Relaxed structures from a DFT study of these cases:
- Nb (Im-3m)
- pseudomorphic Nb on Au(110)

They can include metastable forms and reference structures, such as a clean host or a free molecule. Learned potentials proposed many of the starting structures, and made any amorphous part.

Whole layers (Au11Nb, net moment 1.1 μB), relaxed in r2SCAN+rVV10 with the first 3 atoms held:
12
Lattice="2.8996 0 0 0 4.1007 0 0 0 36.5" pbc="T T F"
Au 0 0 2
Au 1.45 2.05 3.45
Au 0 0 4.9
Au 1.45 2.05 6.351
Au 0 0 7.809
Au 1.45 2.05 9.254
Au 0 0 10.714
Au 1.45 2.05 12.165
Au 0 0 13.627
Au 1.45 2.05 15.088
Au 0 0 16.682
Nb 1.45 2.05 17.847

Whole layers (Au11Nb), relaxed in PBEsol with the first 3 atoms held:
12
Lattice="2.8872 0 0 0 4.0832 0 0 0 36.3441" pbc="T T F"
Au 0 0 1.992
Au 1.444 2.042 3.435
Au 0 0 4.879
Au 1.444 2.042 6.319
Au 0 0 7.771
Au 1.444 2.042 9.208
Au 0 0 10.661
Au 1.444 2.042 12.102
Au 0 0 13.558
Au 1.444 2.042 15.014
Au 0 0 16.583
Nb 1.444 2.042 17.745

Whole layers (Au11Nb), relaxed in rev-vdW-DF2 with the first 3 atoms held:
12
Lattice="2.9225 0 0 0 4.133 0 0 0 36.7876" pbc="T T F"
Au 0 0 2.016
Au 1.461 2.067 3.477
Au 0 0 4.938
Au 1.461 2.067 6.398
Au 0 0 7.867
Au 1.461 2.067 9.322
Au 0 0 10.793
Au 1.461 2.067 12.254
Au 0 0 13.726
Au 1.461 2.067 15.201
Au 0 0 16.801
Nb 1.461 2.067 17.95

Whole layers (Au11Nb), relaxed in RPBE with the first 3 atoms held:
12
Lattice="2.9686 0 0 0 4.1982 0 0 0 37.368" pbc="T T F"
Au 0 0 2.048
Au 1.484 2.099 3.532
Au 0 0 5.016
Au 1.484 2.099 6.502
Au 0 0 7.991
Au 1.484 2.099 9.473
Au 0 0 10.963
Au 1.484 2.099 12.454
Au 0 0 13.941
Au 1.484 2.099 15.456
Au 0 0 17.095
Nb 1.484 2.099 18.217

Whole layers (Au11Nb2), relaxed in PBEsol with the first 3 atoms held:
13
Lattice="2.8872 0 0 0 4.0832 0 0 0 36.3441" pbc="T T F"
Au 0 0 1.992
Au 1.444 2.042 3.435
Au 0 0 4.879
Au 1.444 2.042 6.319
Au 0 0 7.774
Au 1.444 2.042 9.207
Au 0 0 10.666
Au 1.444 2.042 12.101
Au 0 0 13.561
Au 1.444 2.041 15.015
Au 0 0 16.487
Nb 1.444 2.041 17.909
Nb 0 0 19.326

Whole layers (Au11Nb2), relaxed in rev-vdW-DF2 with the first 3 atoms held:
13
Lattice="2.9225 0 0 0 4.133 0 0 0 36.7876" pbc="T T F"
Au 0 0 2.016
Au 1.461 2.067 3.477
Au 0 0 4.938
Au 1.461 2.067 6.398
Au 0 0 7.87
Au 1.461 2.067 9.322
Au 0 0 10.798
Au 1.461 2.067 12.252
Au 0 0 13.728
Au 1.461 2.067 15.202
Au 0 0 16.688
Nb 1.461 2.067 18.122
Nb 0 0 19.537

Whole layers (Au11Nb2), relaxed in RPBE with the first 3 atoms held:
13
Lattice="2.9686 0 0 0 4.1982 0 0 0 37.368" pbc="T T F"
Au 0 0 2.048
Au 1.484 2.099 3.532
Au 0 0 5.016
Au 1.484 2.099 6.503
Au 0 0 7.998
Au 1.484 2.099 9.475
Au 0 0 10.976
Au 1.484 2.099 12.457
Au 0 0 13.956
Au 1.484 2.099 15.462
Au 0 0 16.965
Nb 1.484 2.099 18.424
Nb 0 0 19.818

Whole layers (Au11Nb2, net moment 0.3 μB), relaxed in r2SCAN+rVV10 with the first 3 atoms held:
13
Lattice="2.8996 0 0 0 4.1007 0 0 0 36.5" pbc="T T F"
Au 0 0 2
Au 1.45 2.05 3.45
Au 0 0 4.9
Au 1.45 2.05 6.35
Au 0 0 7.812
Au 1.45 2.05 9.252
Au 0 0 10.719
Au 1.45 2.05 12.161
Au 0 0 13.627
Au 1.45 2.05 15.09
Au 0 0 16.568
Nb 1.45 2.05 17.999
Nb 0 0 19.447

Whole layers (Au11Nb2, net moment 0.9 μB), relaxed in r2SCAN+rVV10 with the first 3 atoms held:
13
Lattice="2.8996 0 0 0 4.1007 0 0 0 36.5" pbc="T T F"
Au 0 0 2
Au 1.45 2.05 3.45
Au 0 0 4.9
Au 1.45 2.05 6.35
Au 0 0 7.811
Au 1.45 2.05 9.251
Au 0 0 10.719
Au 1.45 2.05 12.158
Au 0 0 13.633
Au 1.45 2.05 15.08
Au 0 0 16.642
Nb 1.45 2.05 17.898
Nb 1.45 0 19.528

Whole layers (Au11Nb2, net moment 0.5 μB), relaxed in r2SCAN+rVV10 with the first 3 atoms held:
13
Lattice="2.8996 0 0 0 4.1007 0 0 0 36.5" pbc="T T F"
Au 0 0 2
Au 1.45 2.05 3.45
Au 0 0 4.9
Au 1.45 2.05 6.349
Au 0 0 7.812
Au 1.45 2.05 9.254
Au 0 0 10.713
Au 1.45 2.05 12.172
Au 0 0 13.597
Au 1.45 2.05 15.138
Au 0 0 16.464
Nb 0 2.05 18.145
Nb 1.45 0 19.505

Whole layers (Au11Nb2, net moment 1.5 μB), relaxed in r2SCAN+rVV10 with the first 3 atoms held:
13
Lattice="2.8996 0 0 0 4.1007 0 0 0 36.5" pbc="T T F"
Au 0 0 2
Au 1.45 2.05 3.45
Au 0 0 4.9
Au 1.45 2.05 6.351
Au 0 0 7.811
Au 1.45 2.05 9.256
Au 0 0 10.714
Au 1.45 2.05 12.175
Au 0 0 13.6
Au 1.45 2.05 15.141
Au 0 0 16.466
Nb 0 2.05 18.144
Nb 0 0 19.808

Whole layers (Au11Nb3, net moment 0.3 μB), relaxed in r2SCAN+rVV10 with the first 3 atoms held:
14
Lattice="2.8996 0 0 0 4.1007 0 0 0 36.5" pbc="T T F"
Au 0 0 2
Au 1.45 2.05 3.45
Au 0 0 4.9
Au 1.45 2.05 6.351
Au 0 0 7.811
Au 1.45 2.05 9.255
Au 0 0 10.717
Au 1.45 2.05 12.163
Au 2.899 0 13.625
Au 1.455 2.05 15.093
Au 0.025 0 16.59
Nb 1.528 2.05 17.989
Nb 0.597 0 19.454
Nb 2.499 2.05 20.768

Whole layers (Au11Nb3), relaxed in PBEsol with the first 3 atoms held:
14
Lattice="2.8872 0 0 0 4.0832 0 0 0 36.3441" pbc="T T F"
Au 0 0 1.991
Au 1.444 2.042 3.435
Au 0 0 4.879
Au 1.445 2.042 6.32
Au 0.003 0 7.773
Au 1.448 2.042 9.21
Au 0.007 0 10.665
Au 1.453 2.042 12.103
Au 0.011 0 13.559
Au 1.462 2.042 15.017
Au 0.03 0 16.506
Nb 1.514 2.042 17.899
Nb 0.587 0 19.351
Nb 2.503 2.042 20.631

Whole layers (Au11Nb3), relaxed in rev-vdW-DF2 with the first 3 atoms held:
14
Lattice="2.9225 0 0 0 4.133 0 0 0 36.7876" pbc="T T F"
Au 0 0 2.016
Au 1.461 2.067 3.477
Au 0 0 4.938
Au 1.461 2.067 6.4
Au 2.921 0 7.869
Au 1.459 2.067 9.325
Au 2.92 0 10.797
Au 1.458 2.067 12.254
Au 2.918 0 13.727
Au 1.462 2.067 15.206
Au 0.017 0 16.712
Nb 1.527 2.067 18.112
Nb 0.587 0 19.562
Nb 2.522 2.067 20.836

Whole layers (Au11Nb3), relaxed in RPBE with the first 3 atoms held:
14
Lattice="2.9686 0 0 0 4.1982 0 0 0 37.368" pbc="T T F"
Au 0 0 2.048
Au 1.484 2.099 3.532
Au 0 0 5.016
Au 1.485 2.099 6.503
Au 0 0 7.994
Au 1.484 2.099 9.475
Au 0 0 10.97
Au 1.484 2.099 12.452
Au 2.967 0 13.947
Au 1.489 2.099 15.455
Au 0.035 0 16.983
Nb 1.584 2.099 18.402
Nb 0.62 0 19.846
Nb 2.563 2.099 21.104

Whole layers (Au11Nb3, net moment 0.3 μB), relaxed in r2SCAN+rVV10 with the first 3 atoms held:
14
Lattice="2.8996 0 0 0 4.1007 0 0 0 36.5" pbc="T T F"
Au 0 0 2
Au 1.45 2.05 3.45
Au 0 0 4.9
Au 1.45 2.05 6.351
Au 0 0 7.811
Au 1.45 2.05 9.255
Au 0 0 10.717
Au 1.451 2.05 12.162
Au 0.002 0 13.625
Au 1.446 2.05 15.092
Au 2.877 0 16.589
Nb 1.375 2.05 17.988
Nb 2.309 0 19.455
Nb 0.406 2.051 20.769

Whole layers (Au11Nb3, net moment 0.9 μB), relaxed in r2SCAN+rVV10 with the first 3 atoms held:
14
Lattice="2.8996 0 0 0 4.1007 0 0 0 36.5" pbc="T T F"
Au 0 0 2
Au 1.45 2.05 3.45
Au 0 0 4.9
Au 1.45 2.051 6.349
Au 0 0.001 7.809
Au 1.45 2.051 9.251
Au 0 0.001 10.713
Au 1.45 2.052 12.158
Au 0 0.002 13.618
Au 1.45 2.052 15.09
Au 0 0.002 16.551
Nb 1.45 2.052 18.028
Nb 0 0.002 19.443
Nb 0 2.052 20.979

Whole layers (Au11Nb3, net moment 0.5 μB), relaxed in r2SCAN+rVV10 with the first 3 atoms held:
14
Lattice="2.8996 0 0 0 4.1007 0 0 0 36.5" pbc="T T F"
Au 0 0 2
Au 1.45 2.05 3.45
Au 0 0 4.9
Au 1.45 2.05 6.351
Au 0 4.1 7.81
Au 1.45 2.05 9.253
Au 0 4.1 10.719
Au 1.45 2.049 12.159
Au 0 4.099 13.637
Au 1.45 2.049 15.08
Au 0 4.099 16.666
Nb 1.45 2.049 17.922
Nb 1.45 4.099 19.571
Nb 0 2.049 20.776

Whole layers (Au11Nb3, net moment 0.8 μB), relaxed in r2SCAN+rVV10 with the first 3 atoms held:
14
Lattice="2.8996 0 0 0 4.1007 0 0 0 36.5" pbc="T T F"
Au 0 0 2
Au 1.45 2.05 3.45
Au 0 0 4.9
Au 1.45 2.05 6.353
Au 0 0 7.815
Au 1.45 2.05 9.259
Au 0 0 10.723
Au 1.45 2.05 12.168
Au 0 0 13.637
Au 1.45 2.05 15.087
Au 0 0 16.626
Nb 1.45 2.05 17.94
Nb 1.45 0 19.466
Nb 1.45 2.05 20.99

Whole layers (Au11Nb3, net moment 0.8 μB), relaxed in r2SCAN+rVV10 with the first 3 atoms held:
14
Lattice="2.8996 0 0 0 4.1007 0 0 0 36.5" pbc="T T F"
Au 0 0 2
Au 1.45 2.05 3.45
Au 0 0 4.9
Au 1.45 2.05 6.349
Au 0 0 7.81
Au 1.45 2.05 9.255
Au 0 0 10.713
Au 1.45 2.05 12.174
Au 0 4.1 13.6
Au 1.45 2.05 15.139
Au 0 4.1 16.474
Nb 0 2.049 18.125
Nb 1.45 4.1 19.593
Nb 0 2.049 21.013

Whole layers (Au11Nb3, net moment 1 μB), relaxed in r2SCAN+rVV10 with the first 3 atoms held:
14
Lattice="2.8996 0 0 0 4.1007 0 0 0 36.5" pbc="T T F"
Au 0 0 2
Au 1.45 2.05 3.45
Au 0 0 4.9
Au 1.45 2.05 6.349
Au 0 0 7.809
Au 1.45 2.05 9.252
Au 0 0 10.708
Au 1.45 2.05 12.169
Au 0 0 13.592
Au 1.45 2.05 15.13
Au 0 0 16.455
Nb 0 2.05 18.163
Nb 1.45 0 19.358
Nb 1.45 2.05 20.968

Whole layers (Au11Nb3, net moment 0.5 μB), relaxed in r2SCAN+rVV10 with the first 3 atoms held:
14
Lattice="2.8996 0 0 0 4.1007 0 0 0 36.5" pbc="T T F"
Au 0 0 2
Au 1.45 2.05 3.45
Au 0 0 4.9
Au 1.45 2.05 6.35
Au 0 0 7.808
Au 1.45 2.05 9.255
Au 0 0 10.712
Au 1.45 2.05 12.17
Au 0 0 13.596
Au 1.45 2.051 15.133
Au 0 0 16.462
Nb 0 2.051 18.119
Nb 0 0 19.766
Nb 1.45 2.051 21.017

Whole layers (Au11Nb3, net moment 0.9 μB), relaxed in r2SCAN+rVV10 with the first 3 atoms held:
14
Lattice="2.8996 0 0 0 4.1007 0 0 0 36.5" pbc="T T F"
Au 0 0 2
Au 1.45 2.05 3.45
Au 0 0 4.9
Au 1.45 2.05 6.352
Au 0 0 7.814
Au 1.45 2.05 9.261
Au 0 0 10.717
Au 1.45 2.051 12.182
Au 0 0 13.608
Au 1.45 2.051 15.141
Au 0 0.001 16.484
Nb 0 2.051 18.201
Nb 0 0.001 19.73
Nb 0 2.051 21.265

Whole layers (Au11Nb), relaxed in r2SCAN+rVV10 with the first 3 atoms held:
12
Lattice="2.8996 0 0 0 4.1007 0 0 0 36.5" pbc="T T F"
Au 0 0 2
Au 1.45 2.05 3.45
Au 0 0 4.9
Au 1.45 2.05 6.345
Au 0 0 7.8
Au 1.45 2.05 9.239
Au 0 0 10.705
Au 1.45 2.05 12.133
Au 0 0 13.64
Au 1.45 2.05 15.075
Nb 0 0 16.542
Au 1.45 2.05 17.957

Whole layers (Au11Nb), relaxed in PBEsol with the first 3 atoms held:
12
Lattice="2.8872 0 0 0 4.0832 0 0 0 36.3441" pbc="T T F"
Au 0 0 1.992
Au 1.444 2.042 3.435
Au 0 0 4.879
Au 1.444 2.042 6.316
Au 0 0 7.763
Au 1.444 2.042 9.196
Au 0 0 10.652
Au 1.444 2.042 12.076
Au 0 0 13.572
Au 1.444 2.042 14.995
Nb 0 0 16.455
Au 1.444 2.042 17.854

Whole layers (Au11Nb), relaxed in rev-vdW-DF2 with the first 3 atoms held:
12
Lattice="2.9225 0 0 0 4.133 0 0 0 36.7876" pbc="T T F"
Au 0 0 2.016
Au 1.461 2.067 3.477
Au 0 0 4.938
Au 1.461 2.067 6.394
Au 0 0 7.862
Au 1.461 2.067 9.312
Au 0 0 10.79
Au 1.461 2.067 12.23
Au 0 0 13.75
Au 1.461 2.067 15.194
Nb 0 0 16.65
Au 1.461 2.067 18.078

Whole layers (Au11Nb), relaxed in RPBE with the first 3 atoms held:
12
Lattice="2.9686 0 0 0 4.1982 0 0 0 37.368" pbc="T T F"
Au 0 0 2.048
Au 1.484 2.099 3.532
Au 0 0 5.016
Au 1.484 2.099 6.495
Au 0 0 7.988
Au 1.484 2.099 9.457
Au 0 0 10.966
Au 1.484 2.099 12.421
Au 0 0 13.981
Au 1.484 2.099 15.442
Nb 0 0 16.9
Au 1.484 2.099 18.355
